Relaxed surfaces of Tm2InSi2 (P4/mbm)

Miller indices refer to the conventional cell with roughly a = 7.1 Å, c = 4.1 Å. A slab's termination, or an adsorbate's site, needn't be the most stable one. Unless it was free, the lattice is the bulk crystal's, which may come from another functional.

A (110) slab (6 In, 12 Si and 12 Tm atoms), relaxed in r2SCAN with the first 12 atoms held:
30
Lattice="4.1171 0 0 0 10.0279 0 0 0 29.7228" pbc="T T F"
Si 2.059 7.521 12.045
Tm 0 2.507 12.664
In 2.059 0 13.378
In 2.059 5.014 13.378
Tm 0 7.521 14.092
Si 2.059 2.507 14.711
Tm 0 0.714 15.885
Tm 0 4.3 15.885
Si 2.059 6.347 15.885
Si 2.059 8.695 15.885
Si 2.059 2.507 17.059
Tm 0 7.521 17.678
Tm 0 7.521 7.787
In 2.059 0.012 8.202
In 2.059 5.002 8.202
Tm 0 2.507 9.067
Si 2.059 7.521 9.69
Si 2.059 1.322 10.796
Si 2.059 3.692 10.796
Tm 0 5.744 10.905
Tm 0 9.298 10.905
In 2.059 0.011 18.443
In 2.059 5.003 18.443
Tm 0 2.507 19.18
Si 2.059 7.521 19.732
Si 2.059 1.327 20.877
Si 2.059 3.687 20.877
Tm 0 5.735 21.035
Tm 0 9.307 21.035
Si 2.059 7.521 22.052

A (110) slab (6 In, 12 Si and 12 Tm atoms), relaxed in r2SCAN:
30
Lattice="4.1171 0 0 0 10.0279 0 0 0 30.3419" pbc="T T F"
In 2.059 0.001 7.779
Tm 0 2.278 8.498
Si 2.059 7.512 9.003
Si 2.059 3.682 9.937
Tm 0 5.791 10.09
Si 2.059 1.331 10.232
Tm 0 9.254 10.224
Si 2.059 7.535 11.364
Tm 0 2.558 11.947
In 2.059 5.041 12.59
In 2.059 0.019 12.684
Tm 0 7.537 13.407
Si 2.059 2.553 13.995
Tm 0 0.767 15.171
Tm 0 4.332 15.171
Si 2.059 6.372 15.171
Si 2.059 8.717 15.171
Si 2.059 2.553 16.346
Tm 0 7.537 16.934
In 2.059 0.019 17.658
In 2.059 5.041 17.752
Tm 0 2.558 18.395
Si 2.059 7.535 18.978
Si 2.059 1.331 20.11
Tm 0 9.254 20.118
Tm 0 5.791 20.252
Si 2.059 3.682 20.405
Si 2.059 7.512 21.339
Tm 0 2.278 21.844
In 2.059 0.001 22.563

A (210) slab (16 In, 32 Si and 32 Tm atoms), relaxed in r2SCAN:
80
Lattice="4.1171 0 0 0 31.7112 0 0 0 27.9845" pbc="T T F"
In 2.059 30.312 7.776
Si 2.059 23.367 8.135
Si 2.059 7.342 8.243
Si 2.059 11.437 8.164
Si 2.059 27.467 8.156
Tm 0 25.389 8.526
Tm 0 9.372 8.569
Tm 0 0.654 9.248
Tm 0 16.717 9.152
In 2.059 19.105 9.16
In 2.059 3.176 9.28
Tm 0 21.77 9.279
Tm 0 5.775 9.414
Tm 0 12.784 9.694
Tm 0 28.718 9.85
Si 2.059 14.915 10.055
Si 2.059 10.727 10.372
Si 2.059 26.703 10.394
Si 2.059 30.697 10.536
In 2.059 23.891 10.745
In 2.059 7.928 10.841
Si 2.059 17.056 11.106
Si 2.059 21.032 11.229
Si 2.059 1.208 11.269
Si 2.059 5.087 11.403
Tm 0 18.969 11.845
Tm 0 3.079 12.04
Tm 0 10.079 12.323
In 2.059 12.704 12.275
Tm 0 15.294 12.324
Tm 0 25.982 12.333
In 2.059 28.568 12.439
Tm 0 31.175 12.594
Tm 0 22.333 12.922
Tm 0 6.435 13.056
Si 2.059 20.278 13.461
Si 2.059 8.382 13.643
Si 2.059 24.265 13.583
Si 2.059 4.39 13.677
In 2.059 17.438 13.88
In 2.059 1.589 14.105
Si 2.059 10.644 14.341
Si 2.059 14.636 14.307
Si 2.059 26.473 14.401
Si 2.059 30.459 14.523
Tm 0 12.591 14.929
Tm 0 28.405 15.062
Tm 0 19.563 15.39
In 2.059 22.17 15.546
Tm 0 3.733 15.66
In 2.059 6.323 15.71
Tm 0 8.948 15.662
Tm 0 24.756 15.651
Tm 0 15.948 15.945
Tm 0 0.058 16.139
Si 2.059 13.94 16.581
Si 2.059 17.819 16.715
Si 2.059 29.706 16.755
Si 2.059 1.971 16.878
In 2.059 11.099 17.144
In 2.059 26.847 17.239
Si 2.059 20.041 17.448
Si 2.059 8.299 17.612
Si 2.059 24.035 17.59
Si 2.059 4.111 17.93
Tm 0 22.02 18.135
Tm 0 6.243 18.29
Tm 0 13.252 18.571
In 2.059 15.851 18.704
Tm 0 18.372 18.737
Tm 0 28.968 18.706
Tm 0 2.31 18.833
In 2.059 31.633 18.824
Tm 0 9.655 19.416
Tm 0 25.349 19.458
Si 2.059 11.685 19.742
Si 2.059 7.59 19.82
Si 2.059 23.271 19.829
Si 2.059 27.371 19.85
In 2.059 20.426 20.208

A (100) slab (8 In, 16 Si and 16 Tm atoms), relaxed in r2SCAN:
40
Lattice="4.1171 0 0 0 14.1817 0 0 0 29.4817" pbc="T T F"
In 2.059 10.743 7.718
Si 2.059 6.457 8.587
Si 2.059 13.432 8.575
Tm 0 8.394 8.865
Tm 0 1.115 9.015
Tm 0 4.916 9.886
Tm 0 11.936 10.017
Si 2.059 2.741 10.259
Si 2.059 9.82 10.436
In 2.059 0.001 11.222
In 2.059 7.107 11.17
Si 2.059 4.36 12.006
Si 2.059 11.459 12.114
Tm 0 2.28 12.439
Tm 0 9.374 12.505
Tm 0 5.821 13.482
Tm 0 12.923 13.519
Si 2.059 0.824 13.903
Si 2.059 7.908 13.908
In 2.059 3.541 14.698
In 2.059 10.641 14.783
Si 2.059 6.273 15.574
Si 2.059 13.358 15.579
Tm 0 1.258 15.963
Tm 0 8.361 15.999
Tm 0 4.808 16.977
Tm 0 11.902 17.042
Si 2.059 2.722 17.368
Si 2.059 9.822 17.475
In 2.059 -0.001 18.26
In 2.059 7.075 18.312
Si 2.059 4.362 19.046
Si 2.059 11.441 19.223
Tm 0 2.245 19.464
Tm 0 9.266 19.596
Tm 0 13.066 20.467
Tm 0 5.788 20.616
Si 2.059 0.75 20.906
Si 2.059 7.725 20.895
In 2.059 3.439 21.763

A (310) slab (10 In, 20 Si and 20 Tm atoms), relaxed in r2SCAN:
50
Lattice="4.1171 0 0 0 22.4232 0 0 0 25.4616" pbc="T T F"
Si 2.059 20.047 7.771
Tm 0 13.294 7.942
Tm 0 9.357 8.082
Si 2.059 7.442 8.194
In 2.059 15.673 8.201
Si 2.059 1.694 8.255
In 2.059 4.578 8.369
Tm 0 22.011 8.401
Si 2.059 11.36 8.639
Tm 0 18.324 8.716
Si 2.059 13.404 9.898
Tm 0 2.764 10.113
Tm 0 6.449 10.053
Si 2.059 0.686 10.398
In 2.059 20.234 10.428
In 2.059 8.973 10.51
Si 2.059 17.314 10.548
Tm 0 11.535 10.937
Tm 0 15.207 10.884
Si 2.059 4.592 11.149
Si 2.059 6.675 12.211
Tm 0 22.132 12.216
Tm 0 18.394 12.373
In 2.059 2.242 12.731
In 2.059 13.454 12.731
Si 2.059 16.281 12.678
Si 2.059 10.627 12.783
Tm 0 8.514 13.088
Tm 0 4.776 13.245
Si 2.059 20.233 13.251
Si 2.059 22.316 14.313
Tm 0 15.373 14.525
Tm 0 11.701 14.578
Si 2.059 9.594 14.913
In 2.059 6.674 15.033
In 2.059 17.934 14.951
Si 2.059 3.799 15.063
Tm 0 1.72 15.349
Tm 0 20.459 15.409
Si 2.059 13.504 15.564
Tm 0 8.584 16.746
Si 2.059 15.548 16.823
Tm 0 4.896 17.06
In 2.059 22.33 17.093
Si 2.059 2.791 17.207
In 2.059 11.235 17.261
Si 2.059 19.466 17.268
Tm 0 17.55 17.38
Tm 0 13.614 17.519
Si 2.059 6.861 17.69

A (201) slab (8 In, 16 Si and 16 Tm atoms), relaxed in r2SCAN:
40
Lattice="7.0908 0 0 0 10.8665 0 0 0 24.6176" pbc="T T F"
Si 4.398 5.183 7.674
Si 6.239 10.617 7.674
Tm 4.845 2.241 7.946
Tm 5.791 7.674 7.946
In 0.019 4.621 7.979
In 3.527 10.054 7.979
Tm 1.233 1.536 8.671
Tm 2.312 6.969 8.671
Si 2.715 4.022 8.808
Si 0.831 9.455 8.808
Si 6.309 2.928 10.297
Si 4.328 8.361 10.297
Tm 4.805 5.395 10.616
Tm 5.832 10.828 10.616
In 3.558 2.309 10.913
In 7.078 7.743 10.913
Tm 1.261 4.721 11.341
Tm 2.285 10.155 11.341
Si 0.82 1.788 11.582
Si 2.725 7.221 11.582
Si 4.366 0.631 13.036
Si 6.27 6.064 13.036
Tm 5.83 3.131 13.277
Tm 4.806 8.564 13.277
In 0.012 0.109 13.704
In 3.533 5.543 13.704
Tm 2.286 2.457 14.002
Tm 1.259 7.891 14.002
Si 0.782 4.924 14.32
Si 2.763 10.357 14.32
Si 4.376 3.83 15.81
Si 6.26 9.263 15.81
Tm 4.778 0.883 15.947
Tm 5.858 6.316 15.947
In 7.072 3.231 16.639
In 3.564 8.664 16.639
Tm 1.3 0.178 16.672
Tm 2.246 5.611 16.672
Si 2.693 2.669 16.944
Si 0.852 8.102 16.944

A (211) slab (20 In, 40 Si and 40 Tm atoms), relaxed in r2SCAN:
100
Lattice="10.8402 0 0 4.691 15.2023 0 0 0 27.8614" pbc="T T F"
In 0.829 1.574 7.676
In 6.97 2.889 8.534
Si 4.701 4.512 8.459
Si 12.439 12.102 8.468
Tm 7.043 6.135 8.618
Si 11.939 6.366 8.56
In 3.884 10.459 8.581
Tm 14.782 13.688 8.621
Si 8.854 13.995 8.56
Tm 3.967 1.682 8.844
Tm 11.726 9.257 8.875
Tm 10.025 4.097 9.023
Si 9.749 6.975 9.125
Tm 6.912 11.708 9.063
Si 6.644 14.605 9.087
Si 9.305 1.229 9.228
Si 6.203 8.843 9.232
Tm 3.77 7.189 9.337
Tm 11.531 14.79 9.336
In 10.005 11.782 9.619
In 2.283 4.202 9.701
Tm 8.66 9.064 10.867
Tm 0.901 1.434 11.019
Si 5.776 1.622 11.095
Si 6.229 7.339 11.066
Si 13.528 9.218 11.098
Si 13.99 14.935 11.079
Tm 5.419 4.551 11.328
Tm 13.169 12.146 11.333
In 8.542 5.716 11.404
In 5.453 13.328 11.437
Tm 11.656 6.913 11.509
Tm 8.581 14.523 11.513
Si 3.584 2.245 11.709
Si 11.335 9.841 11.712
Si 10.877 4.122 11.794
Si 7.807 11.741 11.784
Tm 8.432 2.459 11.864
Tm 5.356 10.059 11.868
In 3.88 7.116 12.614
In 11.627 14.722 12.618
Tm 2.462 4.279 13.439
Tm 10.221 11.881 13.435
Si 7.783 10.178 13.529
Si 10.851 2.59 13.56
Si 7.312 4.459 13.637
Si 4.236 12.054 13.639
Tm 6.993 7.41 13.843
In 10.093 8.572 13.894
Tm 14.758 15.01 13.858
In 2.364 1.002 13.968
Tm 5.464 2.164 14.019
Tm 13.23 9.766 14.004
Si 5.144 5.114 14.224
Si 12.911 12.722 14.222
Si 12.445 6.984 14.301
Si 9.364 14.599 14.333
Tm 9.995 5.295 14.422
Tm 6.926 12.895 14.427
In 8.576 2.457 15.247
In 5.52 10.054 15.243
Tm 4.025 7.115 15.997
Tm 11.792 14.717 15.994
Si 12.419 5.452 16.068
Si 9.34 13.035 16.078
Si 5.812 14.935 16.149
Si 8.872 7.329 16.152
Tm 8.567 10.254 16.349
Tm 11.641 2.661 16.353
In 11.695 11.448 16.425
In 3.915 3.857 16.458
Tm 7.038 5.023 16.533
Tm 3.979 12.63 16.528
Si 9.768 0.355 16.763
Si 6.227 2.235 16.795
Si 6.681 7.952 16.766
Tm 11.556 8.14 16.843
Si 3.158 9.841 16.783
Tm 3.796 0.51 16.994
In 10.173 5.372 18.16
In 7.142 12.994 18.243
Tm 8.686 2.385 18.524
Tm 5.616 9.986 18.526
Si 6.253 0.731 18.63
Si 3.152 8.345 18.633
Si 2.708 2.599 18.736
Tm 2.431 5.477 18.838
Si 10.504 10.171 18.774
Tm 10.236 13.068 18.799
Tm 0.731 0.317 18.987
Tm 8.49 7.892 19.018
Tm 5.414 3.438 19.244
Tm 13.206 11.088 19.241
Si 11.358 3.208 19.302
In 5.486 6.685 19.327
Si 8.294 10.781 19.301
In 13.264 14.317 19.28
Si 7.756 5.062 19.403
Si 4.709 12.674 19.393
In 11.628 8 20.185

A (221) slab (10 In, 20 Si and 20 Tm atoms), relaxed in r2SCAN with the first 19 atoms held:
50
Lattice="10.0279 0 0 5.014 9.6406 0 0 0 25.4645" pbc="T T F"
In 5.014 2.667 10.93
In 10.028 2.667 10.93
Si 11.361 7.487 10.93
Si 13.709 7.487 10.93
Tm 2.507 4.797 11.391
Si 7.521 6.877 11.933
Tm 5.728 9.246 12.001
Tm 9.314 9.246 12.001
Si 2.507 1.974 12.069
Tm 7.521 4.054 12.61
Si 6.347 1.363 13.071
Si 8.695 1.363 13.071
In 5.014 6.183 13.071
In 10.028 6.183 13.071
Tm 12.535 8.313 13.532
Si 2.507 0.753 14.074
Tm 4.3 3.121 14.142
Tm 10.742 3.121 14.142
Si 12.535 5.49 14.21
Si 12.535 9.505 7.623
Si 7.521 4.448 7.809
Tm 5.812 2.189 7.876
Tm 9.229 2.189 7.876
Tm 12.535 6.715 8.399
In 5.048 8.723 8.512
In 9.994 8.723 8.512
Si 3.68 3.946 8.701
Si 11.362 3.946 8.701
Tm 2.507 1.301 9.265
Tm 5.744 5.76 9.742
Tm 9.298 5.76 9.742
Si 7.521 3.341 9.859
Si 7.521 8.083 9.899
Tm 7.521 0.531 10.515
Tm 7.521 7.561 14.696
Si 6.328 4.854 15.243
Si 8.714 4.854 15.243
In 5.087 0.169 15.459
In 9.955 0.169 15.459
Tm 7.521 2.161 15.657
Tm 4.286 6.712 16.239
Tm 10.756 6.712 16.239
Si 2.507 4.34 16.322
Si 12.535 8.991 16.472
Tm 2.507 1.403 16.86
In 5.027 3.669 17.445
In 10.015 3.669 17.445
Si 6.352 8.407 17.354
Si 8.69 8.407 17.354
Tm 7.521 5.815 17.654

A (301) slab (12 In, 24 Si and 24 Tm atoms), relaxed in r2SCAN with the first 23 atoms held:
60
Lattice="7.0908 0 0 0 14.242 0 0 0 27.5243" pbc="T T F"
In 3.545 7.161 11.75
Tm 1.268 9.578 11.675
Tm 5.823 4.745 11.824
Si 4.375 2.239 12.055
Si 0.83 6.748 12.47
Tm 2.278 4.242 12.7
In 0 1.825 12.775
Tm 4.813 13.651 12.849
Si 6.261 11.145 13.08
Si 2.715 1.412 13.494
Tm 1.268 13.148 13.725
In 3.545 10.732 13.799
Tm 5.823 8.315 13.874
Si 4.375 5.809 14.105
Si 0.83 10.318 14.519
Tm 2.278 7.812 14.75
In 0 5.396 14.824
Tm 4.813 2.979 14.899
Si 6.261 0.473 15.129
Si 2.715 4.983 15.544
In 3.545 0.06 15.849
Tm 1.268 2.477 15.775
Tm 5.823 11.886 15.924
In 3.443 14.21 7.69
Tm 5.797 11.806 7.866
Si 4.394 9.342 8.009
In 0.014 8.863 8.425
Si 0.75 13.734 8.364
Tm 2.254 11.267 8.65
Tm 4.819 6.497 8.825
Si 6.253 4.027 8.979
In 3.482 3.533 9.226
Si 2.706 8.41 9.339
Tm 5.843 1.211 9.671
Tm 1.245 5.95 9.653
Si 4.363 12.905 10.042
Si 0.815 3.129 10.388
Tm 2.267 0.669 10.65
In 0.027 12.468 10.709
Tm 4.81 10.073 10.84
Si 6.308 7.602 10.993
Si 2.735 12.052 11.49
Si 4.351 9.4 16.118
Si 0.787 13.877 16.592
Tm 2.288 11.399 16.748
In 0.006 8.985 16.865
Tm 4.791 6.57 17.06
Si 6.265 4.101 17.201
Si 2.727 8.556 17.618
Tm 5.837 1.284 17.934
Tm 1.211 6.051 17.894
In 3.543 3.681 18.181
Si 4.379 13.063 18.239
Si 0.824 3.206 18.606
Tm 2.249 0.719 18.787
Tm 4.856 10.177 18.887
Si 6.399 7.769 19.203
In 7.053 12.66 19.172
Tm 1.18 9.778 19.637
Si 2.728 12.123 19.597
